Relaxed structures: C2/m SrBi2O4(100) on Fm-3m LiI(110)

1 cell of SrBi2O4(100) on 1 of LiI(110), with [010] along [1-10]; the film is strained by −1.1% and −2.7% in the plane and +1.7% along its normal. The learned potential PET-MAD placed the film on the substrate, for up to three pairs of terminations. DFT then relaxed up to 6 Å on each side of the interface, with the rest of the substrate held and the rest of the film rigid, and the same atoms of each slab alone.

The interface (8 Bi, 9 I, 9 Li, 16 O and 4 Sr atoms), relaxed in r2SCAN+rVV10:
46
Lattice="4.2215 0 0 0 5.9701 0 0 0 50.4" pbc="T T F"
I 0.007 2.985 7.213
Li 0.002 0.009 7.64
Li 2.121 2.994 9.137
I 2.113 0.003 9.421
I 4.22 2.979 11.466
Li 0.001 0.003 11.553
I 2.111 0 13.551
Li 2.111 2.985 13.551
Li 0 0 15.662
I 0 2.985 15.662
I 2.111 0 17.773
Li 2.111 2.985 17.773
I 4.217 2.988 19.824
Li 4.213 0.022 19.96
Li 2.104 3.043 21.76
I 2.1 5.947 22.003
I 4.206 2.951 23.923
Li 2.094 1.198 24.531
O 2.092 0.776 26.447
Bi 2.091 4.519 26.619
O 4.202 5.236 27.113
Bi 4.202 1.43 27.195
O 2.091 3.777 28.55
O 4.201 1.231 29.224
Sr 4.201 4.806 29.758
Sr 2.09 2.011 30.42
O 2.091 5.563 30.992
O 4.199 3.023 31.561
Bi 2.093 5.459 33.004
O 4.203 0.204 33.23
O 2.09 1.656 33.17
Bi 4.202 2.338 33.491
Bi 4.203 5.149 36.417
O 4.199 1.312 36.673
O 2.091 5.832 36.738
Bi 2.09 2.027 36.9
O 4.203 4.46 38.344
O 2.091 1.905 38.916
Sr 2.092 5.478 39.512
Sr 4.202 2.663 40.119
O 4.203 0.256 40.704
O 2.089 3.71 41.302
Bi 4.202 0.133 42.715
O 2.092 0.855 42.895
O 4.202 2.307 42.86
Bi 2.091 2.978 43.203

The strained slab of C2/m SrBi2O4(100) alone (8 Bi, 16 O and 4 Sr atoms), relaxed in r2SCAN+rVV10:
28
Lattice="4.2215 0 0 0 5.9701 0 0 0 30.24" pbc="T T F"
Bi 2.087 4.529 6.853
O 2.087 0.671 7.188
O 4.198 5.179 7.236
Bi 4.198 1.394 7.386
O 2.087 3.751 8.737
O 4.198 1.258 9.391
Sr 4.198 4.814 9.942
Sr 2.087 2.002 10.573
O 2.088 5.563 11.156
O 4.196 3.027 11.728
Bi 2.09 5.463 13.17
O 2.087 1.66 13.337
O 4.2 0.208 13.397
Bi 4.199 2.342 13.658
Bi 4.2 5.153 16.583
O 4.196 1.316 16.839
O 2.088 5.836 16.904
Bi 2.087 2.031 17.067
O 4.2 4.464 18.51
O 2.088 1.909 19.083
Sr 2.089 5.482 19.678
Sr 4.199 2.667 20.285
O 4.2 0.26 20.87
O 2.086 3.714 21.468
Bi 4.199 0.137 22.881
O 4.199 2.311 23.026
O 2.089 0.859 23.061
Bi 2.088 2.982 23.369
